Relaxed structures: F-43m CdTe(100) on Pnma CaSc2O4(001)

4 cells of CdTe(100) on 3 of CaSc2O4(001), with [01-1] along [010]; the film is strained by +2.1% and +2.0% in the plane and −2.9% along its normal. The learned potential PET-MAD placed the film on the substrate, for up to three pairs of terminations. DFT then relaxed up to 6 Å on each side of the interface, with the rest of the substrate held and the rest of the film rigid, and the same atoms of each slab alone.

The interface (24 Ca, 28 Cd, 96 O, 48 Sc and 28 Te atoms), relaxed in r2SCAN+rVV10:
224
Lattice="9.4184 0 0 0 9.4215 0 0 0 56" pbc="T T F"
O 2.358 0.22 6.675
O 5.497 0.22 6.675
O 8.637 0.22 6.675
O 0.786 6.764 7.255
O 3.925 6.764 7.255
O 7.064 6.764 7.255
Ca 2.356 2.308 7.431
Ca 5.496 2.308 7.431
Ca 8.635 2.308 7.431
Sc 0.788 8.822 7.587
Sc 3.927 8.822 7.587
Sc 7.067 8.822 7.587
Sc 2.356 5.635 7.733
Sc 5.495 5.635 7.733
Sc 8.635 5.635 7.733
O 0.786 4.053 7.785
O 3.926 4.053 7.785
O 7.065 4.053 7.785
O 0.786 1.339 8.78
O 3.926 1.339 8.78
O 7.065 1.339 8.78
O 2.355 8.338 9.205
O 5.494 8.338 9.205
O 8.634 8.338 9.205
O 2.356 5.462 9.725
O 5.495 5.462 9.725
O 8.634 5.462 9.725
Sc 2.356 0.749 10.127
Sc 5.495 0.749 10.127
Sc 8.635 0.749 10.127
Sc 0.787 4.044 10.135
Sc 3.926 4.044 10.135
Sc 7.066 4.044 10.135
Ca 0.785 7.195 10.52
Ca 3.925 7.195 10.52
Ca 7.064 7.195 10.52
O 2.355 2.816 10.814
O 5.494 2.816 10.814
O 8.634 2.816 10.814
O 0.786 0.238 11.339
O 3.926 0.238 11.339
O 7.065 0.238 11.339
O 0.785 4.907 12.027
O 3.924 4.907 12.027
O 7.064 4.907 12.027
O 2.355 7.46 12.51
O 5.494 7.46 12.51
O 8.633 7.46 12.51
Ca 0.785 2.409 12.726
Ca 3.924 2.409 12.726
Ca 7.064 2.409 12.726
Sc 2.355 5.465 13.237
Sc 5.494 5.465 13.237
Sc 8.633 5.465 13.237
Sc 0.785 8.754 13.18
Sc 3.924 8.754 13.18
Sc 7.064 8.754 13.18
O 2.355 0.754 13.581
O 5.494 0.754 13.581
O 8.633 0.754 13.581
O 2.355 3.539 14.164
O 5.494 3.539 14.164
O 8.633 3.539 14.164
O 0.785 5.883 14.687
O 3.924 5.883 14.687
O 7.064 5.883 14.687
O 0.785 8.667 15.27
O 3.924 8.667 15.27
O 7.064 8.667 15.27
Sc 0.785 3.957 15.614
Sc 3.924 3.957 15.614
Sc 7.064 3.957 15.614
Sc 2.355 0.668 15.671
Sc 5.494 0.668 15.671
Sc 8.633 0.668 15.671
Ca 2.355 7.013 16.125
Ca 5.494 7.013 16.125
Ca 8.633 7.013 16.125
O 0.785 1.962 16.341
O 3.924 1.962 16.341
O 7.064 1.962 16.341
O 2.355 4.515 16.824
O 5.494 4.515 16.824
O 8.633 4.515 16.824
O 2.355 9.226 17.579
O 5.494 9.226 17.579
O 8.633 9.226 17.579
O 0.785 6.673 18.061
O 3.924 6.673 18.061
O 7.064 6.673 18.061
Ca 2.355 2.302 18.277
Ca 5.494 2.302 18.277
Ca 8.633 2.302 18.277
Sc 2.355 5.378 18.732
Sc 5.494 5.378 18.732
Sc 8.633 5.378 18.732
Sc 0.785 8.667 18.788
Sc 3.924 8.667 18.788
Sc 7.064 8.667 18.788
O 0.785 3.956 19.133
O 3.924 3.956 19.133
O 7.064 3.956 19.133
O 0.785 1.172 19.716
O 3.924 1.172 19.716
O 7.064 1.172 19.716
O 2.355 8.25 20.238
O 5.494 8.25 20.238
O 8.633 8.25 20.238
O 2.355 5.465 20.822
O 5.494 5.465 20.822
O 8.633 5.465 20.822
Sc 2.355 0.754 21.166
Sc 5.494 0.754 21.166
Sc 8.633 0.754 21.166
Sc 0.785 4.043 21.222
Sc 3.924 4.043 21.222
Sc 7.064 4.043 21.222
Ca 0.785 7.119 21.677
Ca 3.924 7.119 21.677
Ca 7.064 7.119 21.677
O 2.355 2.749 21.893
O 5.494 2.749 21.893
O 8.633 2.749 21.893
O 0.785 0.196 22.375
O 3.924 0.196 22.375
O 7.064 0.196 22.375
O 0.796 4.962 23.072
O 3.913 4.962 23.072
O 7.063 4.973 23.06
O 2.354 7.507 23.625
O 5.49 7.514 23.594
O 8.637 7.514 23.594
Ca 7.063 2.415 23.825
Ca 0.787 2.455 23.863
Ca 3.92 2.454 23.863
Sc 2.354 5.458 24.291
Sc 5.487 5.48 24.255
Sc 8.64 5.48 24.255
Sc 7.064 8.737 24.279
Sc 0.786 8.755 24.274
Sc 3.923 8.754 24.274
O 2.354 0.743 24.685
O 5.485 0.74 24.664
O 8.641 0.74 24.665
O 2.354 3.608 25.195
O 5.496 3.624 25.156
O 8.631 3.624 25.155
O 7.064 6 25.647
O 0.761 5.982 25.678
O 3.949 5.982 25.679
O 7.064 8.713 26.511
Sc 7.064 4.014 26.582
O 0.778 8.717 26.564
O 3.932 8.717 26.564
Sc 5.495 0.835 26.663
Sc 8.632 0.835 26.665
Sc 2.354 0.86 26.688
Sc 0.788 4.048 26.771
Sc 3.923 4.048 26.772
O 7.063 2.014 26.967
Ca 2.355 6.971 27.03
O 0.771 2.011 27.081
O 3.938 2.012 27.08
Ca 5.507 6.967 27.069
Ca 8.621 6.967 27.068
O 2.355 4.82 27.705
O 5.562 4.787 27.778
O 8.567 4.787 27.776
Cd 7.067 4.685 29.506
Te 7.074 7.402 30.165
Te 2.365 2.775 30.291
Te 2.367 6.969 30.277
Te 7.074 2.103 30.372
Cd 2.363 0.177 30.807
Cd 4.749 2.543 31.861
Cd 9.4 2.542 31.861
Cd 4.799 7.145 31.871
Cd 9.352 7.141 31.868
Te 0.03 0.104 33.462
Te 4.698 0.106 33.463
Te 9.412 4.849 33.508
Te 4.734 4.85 33.508
Cd 2.364 0.113 35.064
Cd 7.073 0.113 35.064
Cd 2.364 4.824 35.064
Cd 7.073 4.824 35.064
Te 2.364 2.469 36.649
Te 7.073 2.469 36.649
Te 2.364 7.179 36.649
Te 7.073 7.179 36.649
Cd 0.009 2.469 38.233
Cd 4.718 2.469 38.233
Cd 0.009 7.179 38.233
Cd 4.718 7.179 38.233
Te 0.009 0.113 39.817
Te 4.718 0.113 39.817
Te 0.009 4.824 39.817
Te 4.718 4.824 39.817
Cd 2.364 0.113 41.401
Cd 7.073 0.113 41.401
Cd 2.364 4.824 41.401
Cd 7.073 4.824 41.401
Te 2.364 2.469 42.986
Te 7.073 2.469 42.986
Te 2.364 7.179 42.986
Te 7.073 7.179 42.986
Cd 0.009 2.469 44.57
Cd 4.718 2.469 44.57
Cd 0.009 7.179 44.57
Cd 4.718 7.179 44.57
Te 4.72 0.101 46.15
Te 0.011 4.812 46.15
Te 0.008 0.126 46.151
Te 4.717 4.837 46.151
Cd 2.366 0.112 47.747
Cd 7.075 4.822 47.747
Cd 7.074 0.113 47.751
Cd 2.365 4.824 47.751
Cd 0.008 2.466 49.383
Te 2.646 2.467 49.381
Te 6.789 2.47 49.382
Te 2.08 7.181 49.382
Cd 4.718 7.176 49.383
Te 7.355 7.178 49.381

The strained slab of F-43m CdTe(100) alone (28 Cd and 28 Te atoms), relaxed in r2SCAN+rVV10:
56
Lattice="9.4184 0 0 0 9.4215 0 0 0 33.6" pbc="T T F"
Cd 2.362 0.119 7.223
Te 7.073 2.184 7.23
Te 2.363 2.765 7.232
Cd 7.071 4.83 7.222
Te 2.364 6.894 7.23
Te 7.072 7.476 7.232
Cd 0.008 2.473 8.864
Cd 4.719 2.472 8.863
Cd 0.01 7.183 8.863
Cd 4.717 7.183 8.864
Te 0.024 0.117 10.472
Te 4.701 0.117 10.472
Te 4.733 4.827 10.472
Te 9.41 4.828 10.472
Cd 2.362 0.116 12.051
Cd 7.072 0.116 12.051
Cd 2.362 4.826 12.051
Cd 7.072 4.826 12.051
Te 2.362 2.471 13.635
Te 7.072 2.471 13.635
Te 2.362 7.182 13.635
Te 7.072 7.182 13.635
Cd 0.008 2.471 15.219
Cd 4.717 2.471 15.219
Cd 0.008 7.182 15.219
Cd 4.717 7.182 15.219
Te 0.008 0.116 16.804
Te 4.717 0.116 16.804
Te 0.008 4.826 16.804
Te 4.717 4.826 16.804
Cd 2.362 0.116 18.388
Cd 7.072 0.116 18.388
Cd 2.362 4.826 18.388
Cd 7.072 4.826 18.388
Te 2.362 2.471 19.972
Te 7.072 2.471 19.972
Te 2.362 7.182 19.972
Te 7.072 7.182 19.972
Cd 0.008 2.471 21.556
Cd 4.717 2.471 21.556
Cd 0.008 7.182 21.556
Cd 4.717 7.182 21.556
Te 0.007 0.129 23.138
Te 4.718 0.104 23.136
Te 0.009 4.815 23.136
Te 4.716 4.84 23.138
Cd 2.365 0.114 24.733
Cd 7.072 0.115 24.737
Cd 2.363 4.826 24.737
Cd 7.074 4.825 24.733
Cd 0.007 2.468 26.369
Te 2.644 2.47 26.367
Te 6.787 2.473 26.369
Te 2.078 7.183 26.369
Cd 4.716 7.179 26.369
Te 7.353 7.18 26.367

The interface (24 Ca, 28 Cd, 96 O, 48 Sc and 28 Te atoms), relaxed in r2SCAN+rVV10:
224
Lattice="9.4184 0 0 0 9.4215 0 0 0 60.48" pbc="T T F"
O 2.358 0.22 7.81
O 5.497 0.22 7.81
O 8.637 0.22 7.81
O 0.786 6.764 8.391
O 3.925 6.764 8.391
O 7.064 6.764 8.391
Ca 2.356 2.308 8.567
Ca 5.496 2.308 8.567
Ca 8.635 2.308 8.567
Sc 0.788 8.822 8.723
Sc 3.927 8.822 8.723
Sc 7.067 8.822 8.723
O 0.786 4.053 8.921
O 3.926 4.053 8.921
O 7.065 4.053 8.921
Sc 2.356 5.635 8.868
Sc 5.495 5.635 8.868
Sc 8.635 5.635 8.868
O 0.786 1.339 9.916
O 3.926 1.339 9.916
O 7.065 1.339 9.916
O 2.355 8.338 10.341
O 5.494 8.338 10.341
O 8.634 8.338 10.341
O 2.356 5.462 10.86
O 5.495 5.462 10.86
O 8.634 5.462 10.86
Sc 2.356 0.749 11.263
Sc 5.495 0.749 11.263
Sc 8.635 0.749 11.263
Sc 0.787 4.044 11.271
Sc 3.926 4.044 11.271
Sc 7.066 4.044 11.271
Ca 0.785 7.195 11.655
Ca 3.925 7.195 11.655
Ca 7.064 7.195 11.655
O 2.355 2.816 11.949
O 5.494 2.816 11.949
O 8.634 2.816 11.949
O 0.786 0.238 12.474
O 3.926 0.238 12.474
O 7.065 0.238 12.474
O 0.785 4.907 13.163
O 3.924 4.907 13.163
O 7.064 4.907 13.163
O 2.355 7.46 13.645
O 5.494 7.46 13.645
O 8.633 7.46 13.645
Ca 0.785 2.409 13.861
Ca 3.924 2.409 13.861
Ca 7.064 2.409 13.861
Sc 0.785 8.754 14.316
Sc 3.924 8.754 14.316
Sc 7.064 8.754 14.316
Sc 2.355 5.465 14.372
Sc 5.494 5.465 14.372
Sc 8.633 5.465 14.372
O 2.355 0.754 14.716
O 5.494 0.754 14.716
O 8.633 0.754 14.716
O 2.355 3.539 15.3
O 5.494 3.539 15.3
O 8.633 3.539 15.3
O 0.785 5.883 15.822
O 3.924 5.883 15.822
O 7.064 5.883 15.822
O 0.785 8.667 16.406
O 3.924 8.667 16.406
O 7.064 8.667 16.406
Sc 0.785 3.957 16.75
Sc 3.924 3.957 16.75
Sc 7.064 3.957 16.75
Sc 2.355 0.668 16.806
Sc 5.494 0.668 16.806
Sc 8.633 0.668 16.806
Ca 2.355 7.013 17.261
Ca 5.494 7.013 17.261
Ca 8.633 7.013 17.261
O 0.785 1.962 17.477
O 3.924 1.962 17.477
O 7.064 1.962 17.477
O 2.355 4.515 17.959
O 5.494 4.515 17.959
O 8.633 4.515 17.959
O 2.355 9.226 18.714
O 5.494 9.226 18.714
O 8.633 9.226 18.714
O 0.785 6.673 19.197
O 3.924 6.673 19.197
O 7.064 6.673 19.197
Ca 2.355 2.302 19.413
Ca 5.494 2.302 19.413
Ca 8.633 2.302 19.413
Sc 2.355 5.378 19.867
Sc 5.494 5.378 19.867
Sc 8.633 5.378 19.867
Sc 0.785 8.667 19.924
Sc 3.924 8.667 19.924
Sc 7.064 8.667 19.924
O 0.785 3.956 20.268
O 3.924 3.956 20.268
O 7.064 3.956 20.268
O 0.785 1.172 20.852
O 3.924 1.172 20.852
O 7.064 1.172 20.852
O 2.355 8.25 21.374
O 5.494 8.25 21.374
O 8.633 8.25 21.374
O 2.355 5.465 21.957
O 5.494 5.465 21.957
O 8.633 5.465 21.957
Sc 2.355 0.754 22.301
Sc 5.494 0.754 22.301
Sc 8.633 0.754 22.301
Sc 0.785 4.043 22.358
Sc 3.924 4.043 22.358
Sc 7.064 4.043 22.358
Ca 0.785 7.119 22.812
Ca 3.924 7.119 22.812
Ca 7.064 7.119 22.812
O 2.355 2.749 23.028
O 5.494 2.749 23.028
O 8.633 2.749 23.028
O 0.785 0.196 23.511
O 3.924 0.196 23.511
O 7.064 0.196 23.511
O 0.789 4.957 24.216
O 3.935 4.956 24.215
O 7.044 4.96 24.208
O 8.636 7.499 24.741
O 2.361 7.501 24.751
O 5.482 7.494 24.76
Ca 7.063 2.439 24.981
Ca 3.92 2.455 24.993
Ca 0.788 2.428 25.102
Sc 2.364 5.469 25.404
Sc 5.492 5.46 25.43
Sc 8.62 5.472 25.383
Sc 0.787 8.761 25.408
Sc 3.92 8.77 25.403
Sc 7.064 8.757 25.406
O 2.386 0.729 25.798
O 8.617 0.738 25.784
O 5.474 0.774 25.8
O 2.42 3.663 26.349
O 8.579 3.656 26.302
O 5.478 3.619 26.384
O 0.804 5.952 26.822
O 7.047 5.954 26.822
O 3.912 5.947 26.883
O 7.049 8.722 27.534
O 0.786 8.668 27.617
O 0.776 2.048 27.722
O 3.925 8.7 27.691
Sc 2.358 0.827 27.838
Sc 5.502 0.835 27.802
Sc 8.635 0.804 27.817
Sc 0.746 4.066 27.818
Sc 3.928 4.01 27.906
Sc 7.09 4.007 27.879
Ca 8.614 6.95 28.155
Ca 2.346 6.971 28.182
Ca 5.512 6.994 28.157
O 3.926 2.003 28.259
O 7.074 1.982 28.25
O 8.64 4.761 28.902
O 5.513 4.729 29.045
O 2.306 4.752 29.068
Te 0.914 1.175 30.528
Te 7.08 7.581 30.75
Cd 1.763 3.809 31.011
Cd 6.183 4.942 31.148
Cd 6.267 8.996 32.849
Cd 1.19 9.301 32.812
Te 3.892 4.347 32.942
Te 8.607 4.323 32.85
Te 3.743 9.045 33.835
Te 8.474 9.065 34.471
Cd 3.814 2.278 34.94
Cd 8.511 2.478 34.941
Cd 8.518 6.22 34.905
Cd 3.799 6.399 34.95
Te 1.451 1.994 36.512
Te 6.16 1.994 36.512
Te 1.451 6.705 36.512
Te 6.16 6.705 36.512
Cd 1.451 4.349 38.096
Cd 6.16 4.349 38.096
Cd 1.451 9.06 38.096
Cd 6.16 9.06 38.096
Te 3.805 4.349 39.68
Te 8.514 4.349 39.68
Te 3.805 9.06 39.68
Te 8.514 9.06 39.68
Cd 3.805 1.994 41.265
Cd 8.514 1.994 41.265
Cd 3.805 6.705 41.265
Cd 8.514 6.705 41.265
Te 1.451 1.994 42.849
Te 6.16 1.994 42.849
Te 1.451 6.705 42.849
Te 6.16 6.705 42.849
Cd 1.451 4.349 44.433
Cd 6.16 4.349 44.433
Cd 1.451 9.06 44.433
Cd 6.16 9.06 44.433
Te 3.805 4.349 46.017
Te 8.514 4.349 46.017
Te 3.805 9.06 46.017
Te 8.514 9.06 46.017
Cd 3.807 2.019 47.59
Cd 8.521 1.971 47.588
Cd 3.812 6.682 47.588
Cd 8.516 6.73 47.59
Te 1.454 1.994 49.197
Te 6.164 1.995 49.19
Te 1.455 6.706 49.19
Te 6.163 6.705 49.197
Cd 6.782 4.351 50.648
Cd 2.073 9.061 50.648
Cd 0.823 4.358 50.656
Cd 5.532 9.069 50.656
Te 8.505 4.32 52.705
Te 3.795 9.03 52.705

The strained slab of F-43m CdTe(100) alone (28 Cd and 28 Te atoms), relaxed in r2SCAN+rVV10:
56
Lattice="9.4184 0 0 0 9.4215 0 0 0 36" pbc="T T F"
Te 1.356 1.991 6.558
Te 6.067 6.7 6.558
Cd 1.46 0.263 8.596
Cd 1.462 3.724 8.591
Cd 6.163 4.973 8.597
Cd 6.176 8.434 8.59
Te 3.799 4.347 10.072
Te 8.511 4.351 10.065
Te 3.807 9.065 10.065
Te 8.514 9.055 10.072
Cd 3.808 1.992 11.668
Cd 8.474 1.996 11.662
Cd 3.764 6.71 11.662
Cd 8.517 6.7 11.668
Te 1.433 1.992 13.244
Te 6.142 1.992 13.244
Te 1.433 6.703 13.244
Te 6.142 6.703 13.244
Cd 1.433 4.348 14.828
Cd 6.142 4.348 14.828
Cd 1.433 9.059 14.828
Cd 6.142 9.059 14.828
Te 3.788 4.348 16.413
Te 8.497 4.348 16.413
Te 3.788 9.059 16.413
Te 8.497 9.059 16.413
Cd 3.788 1.992 17.997
Cd 8.497 1.992 17.997
Cd 3.788 6.703 17.997
Cd 8.497 6.703 17.997
Te 1.433 1.992 19.581
Te 6.142 1.992 19.581
Te 1.433 6.703 19.581
Te 6.142 6.703 19.581
Cd 1.433 4.348 21.166
Cd 6.142 4.348 21.166
Cd 1.433 9.059 21.166
Cd 6.142 9.059 21.166
Te 3.788 4.348 22.75
Te 8.497 4.348 22.75
Te 3.788 9.059 22.75
Te 8.497 9.059 22.75
Cd 3.789 2.018 24.322
Cd 8.504 1.97 24.321
Cd 3.794 6.68 24.321
Cd 8.499 6.729 24.322
Te 1.437 1.993 25.93
Te 6.146 1.994 25.922
Te 1.437 6.704 25.922
Te 6.146 6.704 25.93
Cd 6.765 4.349 27.381
Cd 0.806 4.356 27.388
Cd 2.055 9.06 27.381
Cd 5.515 9.067 27.388
Te 8.487 4.318 29.437
Te 3.778 9.029 29.437
